Relaxed crystal structures

Cr2PN3 (Cmc21), relaxed in r2SCAN:
{"group": "Cmc2_1", "cell": {"a": 9.669, "b": 5.966, "c": 4.339}, "sites": [["Cr", "8b", 0.1532, 0.3505, 0.985], ["P", "4a", 0, 0.1586, 0.534], ["N", "8b", 0.1423, 0.2988, 0.471], ["N", "4a", 0, 0.1031, 0.9066]]}

Mn2PN3 (Cmc21), relaxed in r2SCAN:
{"group": "Cmc2_1", "cell": {"a": 9.536, "b": 5.651, "c": 4.886}, "sites": [["Mn", "8b", 0.1615, 0.356, 0.985], ["P", "4a", 0, 0.1516, 0.4852], ["N", "8b", 0.142, 0.2919, 0.4053], ["N", "4a", 0, 0.115, 0.8322]]}

Ba2CrP2 (Ibam), relaxed in r2SCAN:
{"group": "Ibam", "cell": {"a": 6.896, "b": 13.25, "c": 6.275}, "sites": [["Ba", "8j", 0.3189, 0.143, 0], ["Cr", "4a", 0, 0, 0.25], ["P", "8j", 0.195, 0.8973, 0]]}

K2CrP2 (Ibam), relaxed in r2SCAN:
{"group": "Ibam", "cell": {"a": 6.999, "b": 12.983, "c": 5.991}, "sites": [["K", "8j", 0.345, 0.1506, 0], ["Cr", "4a", 0, 0, 0.25], ["P", "8j", 0.172, 0.906, 0]]}

CrPSe3 (C2/m), relaxed in r2SCAN:
{"group": "C2/m", "cell": {"a": 6.331, "b": 10.931, "c": 7.246, "beta": 106.54}, "sites": [["Cr", "4g", 0, 0.3353, 0], ["P", "4i", 0.0537, 0, 0.1603], ["Se", "4i", 0.7429, 0, 0.2397], ["Se", "8j", 0.247, 0.1692, 0.2363]]}

Li3CrMnP2 (Pmm2), relaxed in r2SCAN:
{"group": "Pmm2", "cell": {"a": 4.078, "b": 4.08, "c": 6.076}, "sites": [["Mn", "1a", 0, 0, 0], ["Cr", "1d", 0.5, 0.5, 0.0032], ["P", "1c", 0.5, 0, 0.251], ["P", "1b", 0, 0.5, 0.7704], ["Li", "1a", 0, 0, 0.5432], ["Li", "1d", 0.5, 0.5, 0.5438], ["Li", "1b", 0, 0.5, 0.2873]]}

Sr2CrMn2P3 (P3m1), relaxed in r2SCAN:
{"group": "P3m1", "cell": {"a": 4.202, "c": 11.604}, "sites": [["Sr", "1a", 0, 0, 0], ["Sr", "1a", 0, 0, 0.6009], ["P", "1b", "1/3", "2/3", 0.166], ["Mn", "1c", "2/3", "1/3", 0.229], ["Mn", "1b", "1/3", "2/3", 0.3724], ["P", "1c", "2/3", "1/3", 0.4364], ["P", "1b", "1/3", "2/3", 0.7952], ["Cr", "1c", "2/3", "1/3", 0.8021]]}

Li7Cr2Mn4P6 (P1), relaxed in r2SCAN:
{"group": "P1", "cell": {"a": 5.762, "b": 9.096, "c": 5.91, "alpha": 89.95, "beta": 90.14, "gamma": 108.52}, "sites": [["Cr", "1a", 0, 0, 0], ["Mn", "1a", 0.5079, 0.0043, -0.0024], ["Cr", "1a", 0.1717, 0.3361, 0.0191], ["Mn", "1a", 0.671, 0.3349, 0.0182], ["Mn", "1a", 0.3392, 0.6666, -0.0031], ["Mn", "1a", 0.8346, 0.6701, -0.0015], ["P", "1a", 0.3367, 0.1607, 0.2426], ["P", "1a", 0.8387, 0.176, 0.781], ["P", "1a", 0.5036, 0.4969, 0.7809], ["P", "1a", 0.0075, 0.5124, 0.2415], ["P", "1a", 0.6647, 0.834, 0.2399], ["P", "1a", 0.1727, 0.8344, 0.7587], ["Li", "1a", 0.9961, 0.0158, 0.5184], ["Li", "1a", 0.5282, 0.0159, 0.5184], ["Li", "1a", 0.1706, 0.3343, 0.5111], ["Li", "1a", 0.6713, 0.3358, 0.5105], ["Li", "1a", 0.347, 0.6551, 0.5175], ["Li", "1a", 0.8157, 0.6574, 0.5173], ["Li", "1a", 0.1769, 0.8362, 0.2978]]}

Mn3CrPN5 (P21), relaxed in r2SCAN:
{"group": "P2_1", "cell": {"a": 8.442, "b": 5.185, "c": 5.401, "beta": 108.97}, "sites": [["Cr", "2a", 0.1019, 0.006, 0.9823], ["P", "2a", 0.2977, 0.0122, 0.5819], ["Mn", "2a", 0.9042, 1.0077, 0.3691], ["Mn", "2a", 0.6893, 1.0017, 0.7554], ["Mn", "2a", 0.4933, 1.0034, 0.1779], ["N", "2a", 0.9108, 0.8635, 0.0157], ["N", "2a", 0.1311, 0.906, 0.6548], ["N", "2a", 0.2821, 0.9007, 0.283], ["N", "2a", 0.4674, 0.8989, 0.7948], ["N", "2a", 0.7032, 0.8275, 0.4219]]}

SrCrP (P4/nmm), relaxed in r2SCAN:
{"group": "P4/nmm", "origin": 1, "cell": {"a": 4.247, "c": 7.229}, "sites": [["Cr", "2a", 0, 0, 0], ["P", "2c", 0, 0.5, 0.2039], ["Sr", "2c", 0, 0.5, 0.67]]}

SrCaCr2P2 (P4mm), relaxed in r2SCAN:
{"group": "P4mm", "cell": {"a": 4.157, "c": 7.144}, "sites": [["Cr", "2c", 0.5, 0, 0], ["P", "1a", 0, 0, 0.2109], ["P", "1b", 0.5, 0.5, 0.7887], ["Ca", "1b", 0.5, 0.5, 0.3169], ["Sr", "1a", 0, 0, 0.6554]]}
